Relaxed structures from a DFT study of self-trapped holes (a peroxide at charge +2) in amorphous In-Ga-Zn oxide (In:Ga:Zn = 3:1:1)

They can include metastable forms and reference structures, such as a clean host or a free molecule. Learned potentials proposed many of the starting structures, and made any amorphous part.

A periodic cell (Ga14In42O98Zn14, charge +2), relaxed in r2SCAN:
168
Lattice="13.0672 0 0 0 13.0672 0 0 0 13.0672" pbc="T T T"
O 4.282 11.176 0.006
Ga 5.463 2.006 0.207
O 3.581 5.387 0.154
Ga 13.054 8.627 0.382
O 0.154 10.401 0.445
O 6.559 9.462 0.543
Ga 12.68 3.795 0.609
O 6.972 2.896 0.774
O 11.964 2.054 0.871
O 1.301 3.045 0.924
O 6.648 6.506 0.888
In 2.46 7.104 1.075
O 9.314 1.13 1.174
In 7.995 8.117 1.299
In 4.592 9.534 1.297
O 2.525 0.22 1.39
Zn 4.299 12.441 1.403
O 5.605 0.741 1.528
O 9.242 4.252 1.457
In 9.771 11.229 1.484
In 0.43 12.203 1.622
In 2.959 4.018 1.678
In 7.268 4.758 1.672
O 11.935 4.875 1.914
O 0.49 7.813 1.909
O 11.373 12.422 1.996
Ga 10.95 1.148 2.092
In 7.533 0.872 2.173
O 9.597 9.275 2.18
O 7.986 11.825 2.465
O 2.116 5.676 2.597
O 3.15 8.519 2.557
Ga 10.139 5.144 2.771
O 8.695 6.633 2.823
O 4.967 11.05 2.776
O 3.742 2.813 3.114
O 6.847 8.741 3.114
Zn 1.171 9.178 3.122
Ga 6.783 10.568 3.106
In 0.102 6.098 3.158
O 1.152 11.006 3.168
O 0.509 0.624 3.31
In 2.526 1.148 3.307
O 6.433 4.806 3.512
O 10.999 2.031 3.677
O 11.144 6.432 3.906
In 9.782 8.118 3.975
O 7.852 1.468 4.137
In 6.819 6.839 4.221
O 9.49 4.289 4.407
O 0.896 7.712 4.505
In 12.871 2.215 4.614
In 3.032 7.802 4.646
Zn 0.563 12.042 4.598
O 3.689 0.148 4.698
O 0.055 4.4 4.665
Zn 4.187 3.083 4.913
O 4.873 7.024 4.912
O 6.551 11.091 4.932
In 4.362 11.291 4.874
In 7.45 3.691 4.965
O 11.733 12.395 4.966
O 11.171 9.221 5.059
Zn 7.297 12.909 5.136
In 9.796 1.562 5.298
O 1.753 2.027 5.306
O 3.125 9.744 5.371
In 11.131 5.039 5.556
O 8.15 7.957 5.569
O 11.781 0.53 5.84
O 9.159 12.671 5.844
O 5.779 2.709 5.871
In 10.42 10.951 5.862
Zn 12.653 8.21 5.954
O 3.317 4.254 6.147
O 6.849 5.481 6.073
In 1.359 5.144 6.165
Zn 7.189 9.57 6.201
O 1.152 12.035 6.446
O 11.307 3.027 6.467
In 2.615 0.592 6.57
O 8.358 2.524 6.648
In 4.719 5.892 6.65
O 12.589 6.259 6.619
O 2.604 6.783 6.629
O 6.675 0.07 7.021
O 3.723 11.892 7.089
In 2.338 10.318 7.217
O 8.774 10.323 7.166
Ga 6.601 1.912 7.291
O 9.897 5.553 7.294
O 0.648 9.09 7.446
In 7.935 6.527 7.458
O 5.868 10.017 7.526
Zn 9.637 3.643 7.584
Zn 8.423 12.244 7.638
O 11.298 11.234 7.718
In 12.638 12.718 7.679
Zn 12.689 2.958 7.861
Zn 5.463 11.864 7.906
O 3.535 1.837 8.003
Ga 3.199 3.658 8.028
O 1.364 4.082 8.075
O 11.096 8.357 8.088
O 0.588 1.326 8.187
O 5.598 7.232 8.152
Zn 1.717 7.489 8.231
O 4.607 4.751 8.428
In 11.603 6.319 8.488
Ga 9.491 9.214 8.467
O 3.128 8.865 8.677
Ga 5.021 8.9 8.68
In 12.363 9.859 8.892
O 8.403 7.867 8.966
O 6.295 2.102 9.098
O 7.301 5.364 9.219
O 11.966 4.15 9.287
O 9.387 3.186 9.376
O 8.62 12.859 9.387
O 0.492 6.594 9.502
O 0.352 11.827 9.534
Ga 5.461 5.976 9.627
O 5.155 12.534 9.687
Zn 1.187 0.596 9.899
In 4.271 1.497 9.917
Zn 9.601 1.413 9.999
O 9.948 10.15 9.995
O 2.929 3.44 10.335
In 7.316 3.542 10.305
In 0.82 4.013 10.262
O 10.668 6.191 10.441
O 5.057 9.638 10.431
Ga 10.45 4.266 10.555
In 6.933 0.165 10.665
O 3.865 6.477 10.652
O 10.762 0.095 10.782
In 8.438 6.612 10.757
O 6.454 7.343 10.941
O 12.479 9.313 10.875
Ga 9.487 11.743 10.872
O 2.794 0.336 10.978
In 2.998 8.367 11.016
O 2.304 10.294 11.023
O 0.587 2.053 11.116
In 3.968 11.5 11.091
O 5.607 4.583 11.267
O 8.137 1.8 11.362
In 12.684 6.738 11.41
O 7.674 11.413 11.4
In 0.485 11.076 11.549
O 5.433 1.226 11.645
O 8.714 4.651 11.562
In 6.861 9.468 11.563
Ga 3.828 4.272 11.694
O 10.855 3.023 11.841
In 10.513 9.142 11.809
In 11.935 1.197 12.031
O 0.077 4.809 12.103
O 8.662 8.25 12.18
O 1.315 7.702 12.372
In 5.276 6.577 12.462
O 10.196 11.051 12.55
In 2.021 1.427 12.741
O 0.408 12.919 12.656
O 11.559 7.722 12.895
O 3.804 2.803 13.032
In 9.058 2.872 12.966
O 3.947 8.131 12.964

A periodic cell (Ga14In42O98Zn14, charge +2), relaxed in HSE06:
168
Lattice="13.0672 0 0 0 13.0672 0 0 0 13.0672" pbc="T T T"
O 4.287 11.179 0.01
O 3.583 5.377 0.136
Ga 5.491 2.014 0.19
Ga -0.001 8.62 0.347
O 0.163 10.392 0.44
Ga 12.708 3.8 0.634
O 6.553 9.448 0.551
O 6.96 2.949 0.751
O 11.936 2.089 0.861
O 1.313 3.028 0.923
O 6.643 6.499 0.869
In 2.458 7.1 1.062
O 9.296 1.183 1.188
In 7.982 8.105 1.303
In 4.588 9.536 1.286
O 2.539 0.227 1.403
O 9.241 4.295 1.429
Zn 4.318 12.45 1.405
O 5.652 0.736 1.492
In 9.784 11.196 1.513
In 0.409 12.194 1.628
In 2.96 4.017 1.66
In 7.271 4.776 1.677
O 11.948 4.881 1.921
O 0.491 7.808 1.881
O 11.353 12.442 1.972
Ga 10.936 1.169 2.084
In 7.549 0.833 2.186
O 9.576 9.261 2.206
O 2.094 5.666 2.546
O 3.15 8.515 2.546
O 7.996 11.799 2.468
Ga 10.136 5.159 2.762
O 8.693 6.641 2.826
O 4.978 11.039 2.768
O 3.709 2.83 3.117
O 6.831 8.723 3.113
Zn 1.187 9.175 3.084
Ga 6.787 10.547 3.105
In 0.105 6.108 3.15
O 1.106 11.002 3.167
O 0.502 0.634 3.3
In 2.508 1.165 3.303
O 6.464 4.814 3.521
O 11.002 2.006 3.692
O 11.147 6.436 3.9
In 9.774 8.11 3.987
O 7.871 1.428 4.136
In 6.81 6.845 4.234
O 9.5 4.302 4.394
O 0.913 7.708 4.481
In 12.861 2.215 4.627
In 3.038 7.811 4.639
Zn 0.568 12.065 4.598
O 3.673 0.133 4.658
O 0.068 4.405 4.672
In 4.372 11.294 4.849
Zn 4.225 3.132 4.893
O 4.853 6.988 4.9
O 6.546 11.076 4.927
In 7.476 3.713 4.973
O 11.744 12.382 5.011
O 11.148 9.214 5.075
Zn 7.324 12.879 5.157
In 9.796 1.531 5.295
O 1.729 1.994 5.311
O 3.149 9.746 5.353
In 11.14 5.041 5.543
O 8.144 7.954 5.562
O 11.786 0.504 5.847
O 5.808 2.711 5.849
Zn 12.668 8.209 5.931
In 10.442 10.937 5.907
O 9.184 12.654 5.869
O 3.309 4.258 6.14
O 6.843 5.49 6.08
In 1.351 5.154 6.177
Zn 7.202 9.574 6.227
O 11.322 3.031 6.443
In 2.657 0.585 6.535
O 1.183 12.055 6.451
O 8.376 2.525 6.62
O 12.58 6.262 6.613
O 2.592 6.787 6.619
In 4.703 5.909 6.661
O 6.699 0.073 7.032
O 3.755 11.89 7.041
In 2.361 10.327 7.187
O 8.794 10.32 7.187
Ga 6.623 1.914 7.274
O 9.909 5.543 7.282
O 0.657 9.125 7.416
In 7.948 6.499 7.46
Zn 9.667 3.625 7.572
O 5.896 10.019 7.567
O 11.326 11.239 7.747
Zn 8.448 12.248 7.67
In 12.67 12.711 7.684
Zn 12.681 2.971 7.858
Zn 5.47 11.867 7.909
O 3.499 1.831 8.008
Ga 3.187 3.656 8.009
O 1.362 4.091 8.08
O 11.103 8.374 8.121
O 0.525 1.336 8.243
O 5.574 7.24 8.156
Zn 1.721 7.525 8.222
O 4.572 4.769 8.423
In 11.599 6.336 8.483
Ga 9.492 9.207 8.492
O 3.129 8.913 8.659
Ga 5.019 8.908 8.699
O 8.427 7.829 8.95
In 12.396 9.851 8.889
O 6.277 2.127 9.068
O 7.28 5.369 9.215
O 11.982 4.153 9.301
O 9.379 3.179 9.356
O 8.612 12.866 9.422
O 0.448 6.682 9.484
O 0.383 11.823 9.537
Ga 5.446 5.982 9.621
O 5.148 12.537 9.694
Zn 1.188 0.584 9.915
In 4.272 1.488 9.901
O 9.874 10.137 10.031
Zn 9.598 1.423 10.072
In 7.31 3.549 10.282
In 0.811 3.94 10.279
O 2.914 3.437 10.356
O 10.668 6.174 10.428
Ga 10.438 4.257 10.536
O 5.06 9.643 10.45
O 3.879 6.534 10.64
In 6.923 0.169 10.672
In 8.432 6.613 10.758
O 10.736 0.074 10.853
O 6.466 7.355 10.948
O 12.454 9.386 10.878
Ga 9.46 11.735 10.912
O 2.807 0.339 10.988
In 3.01 8.385 11.036
O 2.316 10.298 11.053
In 3.974 11.5 11.103
O 0.589 2.024 11.155
O 5.59 4.596 11.243
O 8.091 1.825 11.365
In 12.686 6.698 11.398
O 7.64 11.424 11.421
O 8.709 4.655 11.533
O 5.428 1.25 11.623
In 6.866 9.468 11.582
In 0.495 11.084 11.553
Ga 3.839 4.233 11.71
O 10.787 2.948 11.773
In 10.506 9.139 11.806
In 11.933 1.188 12.052
O 0.056 4.775 12.093
O 8.664 8.237 12.191
In 5.273 6.575 12.444
O 1.316 7.685 12.351
O 10.145 11.011 12.585
O 0.407 12.913 12.679
In 2.032 1.404 12.754
O 11.579 7.719 12.848
O 3.816 2.789 13.044
In 9.033 2.897 12.959
O 3.947 8.118 12.978

A periodic cell (Ga14In42O98Zn14, charge +1, net moment 1 μB), relaxed in r2SCAN:
168
Lattice="13.0672 0 0 0 13.0672 0 0 0 13.0672" pbc="T T T"
O 3.626 5.357 0.126
Ga 5.454 1.999 0.199
Ga 0.039 8.632 0.329
O 6.575 9.436 0.436
Ga 12.553 3.768 0.463
O 0.292 10.397 0.471
O 6.968 2.864 0.792
O 1.221 3.045 0.808
O 6.641 6.498 0.867
O 11.943 1.956 0.983
In 2.507 7.11 1.048
O 9.329 1.097 1.226
In 4.64 9.515 1.24
In 7.991 8.112 1.257
Zn 4.249 12.436 1.3
O 2.485 0.209 1.449
O 5.578 0.695 1.467
O 9.23 4.251 1.459
In 9.761 11.256 1.482
In 2.881 3.969 1.635
In 7.252 4.742 1.639
In 0.406 12.217 1.655
O 11.928 4.883 1.836
O 0.533 7.845 1.877
In 7.496 0.895 2.153
Ga 10.912 1.104 2.243
O 9.56 9.298 2.171
O 11.361 12.362 2.162
O 7.972 11.84 2.413
O 2.143 5.682 2.525
O 3.161 8.578 2.545
Ga 10.159 5.188 2.727
O 4.988 11.069 2.682
O 8.708 6.677 2.791
O 6.759 8.746 3.023
O 3.683 2.769 3.099
In 0.125 6.126 3.09
Zn 1.174 9.231 3.1
Ga 6.815 10.571 3.053
O 0.46 0.648 3.334
O 1.001 11.056 3.308
In 2.533 1.063 3.418
O 6.467 4.784 3.5
O 10.951 1.855 3.896
O 11.178 6.469 3.871
In 9.821 8.15 3.947
O 7.672 1.516 4.086
In 6.849 6.824 4.167
O 9.522 4.37 4.348
In 12.911 2.398 4.503
O 0.194 4.512 4.527
O 0.927 7.77 4.466
Zn 0.28 12.159 4.647
In 3.048 7.83 4.654
In 4.388 11.247 4.703
O 3.619 0.044 4.888
Zn 4.237 3.091 4.867
In 7.553 3.602 4.882
O 4.902 7.038 4.865
O 6.566 11.135 4.861
O 11.189 9.261 5.057
Zn 7.317 12.993 5.097
O 1.75 2.023 5.278
In 11.123 5.029 5.546
O 8.127 8.042 5.496
O 3.234 9.77 5.453
O 11.808 12.707 5.593
O 9.152 12.662 5.837
In 10.172 1.46 5.863
O 5.811 2.795 5.873
Zn 12.678 8.195 5.912
In 10.492 11.002 5.899
O 6.94 5.504 6.029
O 3.368 4.249 6.119
O 11.677 3.057 6.19
In 1.374 5.079 6.188
Zn 7.169 9.665 6.158
O 1.069 11.974 6.424
In 4.793 5.862 6.575
O 12.599 6.238 6.576
O 2.643 6.756 6.568
In 2.427 0.659 6.728
O 8.38 2.569 6.688
O 6.62 0.076 6.984
O 8.763 10.317 7.146
Ga 6.581 1.934 7.276
O 9.882 5.6 7.255
In 2.327 10.338 7.252
In 7.925 6.728 7.364
O 0.703 9.043 7.392
O 5.739 10.116 7.404
Zn 8.34 12.206 7.622
O 3.377 12.05 7.696
Zn 8.946 4.028 7.829
O 11.276 11.019 7.818
In 12.445 12.713 7.753
O 10.934 1.133 7.891
Zn 5.305 11.959 7.855
O 3.674 1.887 7.955
Zn 12.305 2.638 7.996
Ga 3.295 3.693 8.022
O 0.736 1.247 8.104
O 1.507 4.165 8.129
O 5.702 7.263 8.084
O 11.131 8.309 8.148
Zn 1.774 7.439 8.167
O 4.721 4.782 8.385
In 11.629 6.267 8.458
Ga 9.587 9.291 8.47
Ga 5.047 8.917 8.604
O 3.167 8.816 8.655
O 8.449 7.932 8.947
In 12.497 9.746 8.905
O 6.368 2.107 9.094
O 7.469 5.275 9.1
O 12 4.094 9.28
O 9.438 3.186 9.449
O 0.471 6.724 9.439
O 8.603 12.794 9.372
Zn 9.814 1.286 9.507
O 0.318 11.806 9.545
Ga 5.558 5.98 9.581
O 5.247 12.548 9.707
Zn 1.228 0.524 9.851
In 4.295 1.482 9.892
O 9.834 10.135 10.086
In 0.872 3.909 10.187
O 3.002 3.379 10.336
In 7.37 3.487 10.4
O 10.715 6.15 10.426
O 5.153 9.631 10.359
Ga 10.512 4.231 10.601
O 3.93 6.485 10.594
In 7.013 0.223 10.685
In 8.527 6.587 10.687
O 10.715 0.14 10.839
O 6.524 7.256 10.855
O 12.497 9.345 10.92
O 2.321 10.272 10.931
Ga 9.498 11.774 10.93
O 2.82 0.311 10.988
In 3.014 8.339 10.96
In 3.998 11.467 11.008
O 0.547 1.969 11.062
O 5.649 4.574 11.232
O 8.232 1.798 11.415
In 12.737 6.716 11.371
In 6.962 9.477 11.472
O 7.702 11.472 11.51
O 5.495 1.338 11.592
O 8.755 4.653 11.597
In 0.531 11.092 11.556
Ga 3.872 4.231 11.692
In 10.534 9.14 11.824
O 0.205 4.815 12.005
In 11.898 1.179 12.092
O 11.053 3.217 12.072
O 8.686 8.216 12.156
O 1.36 7.699 12.335
In 5.31 6.566 12.4
O 10.279 11.055 12.582
In 1.992 1.402 12.726
O 0.395 12.91 12.689
O 11.61 7.708 12.872
O 3.976 8.112 12.921
O 3.783 2.768 13.041
In 9.115 2.837 13.001
O 4.226 11.141 13.011

A periodic cell (Ga14In42O98Zn14, charge +1, net moment 1 μB), relaxed in HSE06:
168
Lattice="13.0672 0 0 0 13.0672 0 0 0 13.0672" pbc="T T T"
O 3.631 5.343 0.11
Ga 5.485 2.001 0.197
Ga 0.044 8.62 0.295
O 0.274 10.384 0.441
Ga 12.553 3.763 0.455
O 6.567 9.419 0.45
O 6.968 2.888 0.81
O 1.228 3.044 0.765
O 6.639 6.493 0.844
O 11.945 1.954 0.986
In 2.501 7.092 1.028
In 4.628 9.511 1.23
O 9.333 1.15 1.265
In 7.978 8.101 1.268
Zn 4.268 12.435 1.304
O 2.51 0.22 1.435
O 5.635 0.668 1.425
O 9.226 4.297 1.431
In 9.776 11.22 1.516
In 2.872 3.957 1.619
In 7.252 4.759 1.64
In 0.41 12.204 1.634
O 11.933 4.867 1.838
O 0.53 7.815 1.837
O 11.365 12.357 2.137
In 7.517 0.882 2.172
O 9.557 9.273 2.182
Ga 10.928 1.096 2.254
O 7.99 11.825 2.428
O 2.117 5.66 2.476
O 3.17 8.548 2.529
Ga 10.157 5.182 2.727
O 4.99 11.049 2.68
O 8.699 6.678 2.808
O 6.776 8.742 3.037
Zn 1.196 9.208 3.038
O 3.654 2.783 3.104
In 0.125 6.11 3.08
Ga 6.813 10.565 3.054
O 1.048 11.035 3.227
O 0.478 0.666 3.309
In 2.527 1.072 3.398
O 6.492 4.802 3.501
O 10.986 1.768 3.945
O 11.176 6.455 3.866
In 9.811 8.133 3.952
O 7.684 1.507 4.096
In 6.838 6.832 4.183
O 9.536 4.339 4.338
O 0.941 7.762 4.432
In 12.919 2.392 4.518
O 0.203 4.508 4.541
Zn 0.367 12.132 4.585
In 3.05 7.848 4.654
In 4.383 11.26 4.687
O 3.579 0.029 4.856
Zn 4.214 3.103 4.879
In 7.544 3.609 4.877
O 4.886 7.032 4.868
O 6.554 11.137 4.857
O 11.163 9.24 5.069
Zn 7.366 12.972 5.113
O 1.745 2.014 5.282
O 3.232 9.787 5.438
In 11.115 5.027 5.545
O 8.117 8.04 5.505
O 11.884 12.589 5.61
In 10.129 1.513 5.885
O 5.812 2.787 5.856
Zn 12.699 8.186 5.877
O 9.222 12.661 5.852
O 6.926 5.514 6.032
In 10.502 10.953 5.963
O 3.357 4.266 6.132
O 11.667 3.061 6.186
In 1.364 5.091 6.206
Zn 7.163 9.675 6.172
O 0.994 12.009 6.437
In 4.78 5.88 6.585
O 12.584 6.238 6.573
O 2.625 6.768 6.557
In 2.408 0.668 6.729
O 8.376 2.6 6.683
O 6.65 0.082 6.99
O 9.879 5.599 7.242
O 8.764 10.318 7.168
In 2.339 10.356 7.239
Ga 6.584 1.937 7.262
In 7.919 6.727 7.356
O 0.705 9.083 7.363
O 5.748 10.12 7.43
O 3.378 12.066 7.62
Zn 8.363 12.217 7.64
In 12.438 12.717 7.814
O 10.932 1.126 7.878
Zn 8.901 4.058 7.871
O 11.272 11.03 7.875
Zn 5.306 11.97 7.863
O 3.643 1.9 7.972
Zn 12.291 2.644 7.994
Ga 3.29 3.708 8.03
O 0.726 1.254 8.117
O 5.698 7.271 8.087
O 1.513 4.201 8.155
Zn 1.776 7.477 8.158
O 11.107 8.327 8.16
O 4.704 4.807 8.385
In 11.605 6.288 8.447
Ga 9.562 9.286 8.504
O 3.169 8.854 8.648
Ga 5.051 8.925 8.621
O 8.453 7.9 8.941
In 12.505 9.718 8.893
O 6.367 2.128 9.074
O 7.474 5.257 9.088
O 12.015 4.092 9.291
O 0.412 6.836 9.41
O 8.595 12.801 9.4
Zn 9.82 1.276 9.519
O 9.449 3.175 9.453
Ga 5.553 5.993 9.581
O 0.345 11.816 9.55
O 5.244 12.56 9.729
Zn 1.248 0.523 9.859
In 4.303 1.482 9.882
O 9.748 10.126 10.122
In 0.871 3.862 10.198
O 2.997 3.375 10.357
In 7.362 3.484 10.408
O 10.708 6.136 10.408
O 5.174 9.636 10.376
Ga 10.514 4.224 10.6
O 3.944 6.543 10.578
In 7.008 0.238 10.7
In 8.524 6.581 10.692
O 10.702 0.136 10.879
O 6.534 7.242 10.856
O 12.462 9.408 10.905
O 2.842 0.323 10.999
In 3.025 8.359 10.973
O 2.341 10.283 10.953
In 4.014 11.47 11.022
Ga 9.471 11.777 10.963
O 0.542 1.948 11.074
O 5.639 4.584 11.217
In 12.74 6.696 11.345
O 8.218 1.815 11.437
In 6.971 9.489 11.499
In 0.538 11.091 11.545
O 7.672 11.494 11.529
O 5.516 1.411 11.565
O 8.753 4.652 11.581
Ga 3.891 4.184 11.715
In 10.521 9.146 11.825
O 0.196 4.808 11.98
In 11.902 1.174 12.108
O 11.049 3.212 12.079
O 8.68 8.213 12.163
O 1.361 7.691 12.306
In 5.302 6.564 12.385
O 10.227 11.033 12.61
In 1.999 1.387 12.729
O 0.401 12.902 12.688
O 11.621 7.708 12.814
O 3.971 8.099 12.93
In 9.11 2.853 13.009
O 4.243 11.137 13.014
O 3.803 2.752 13.063
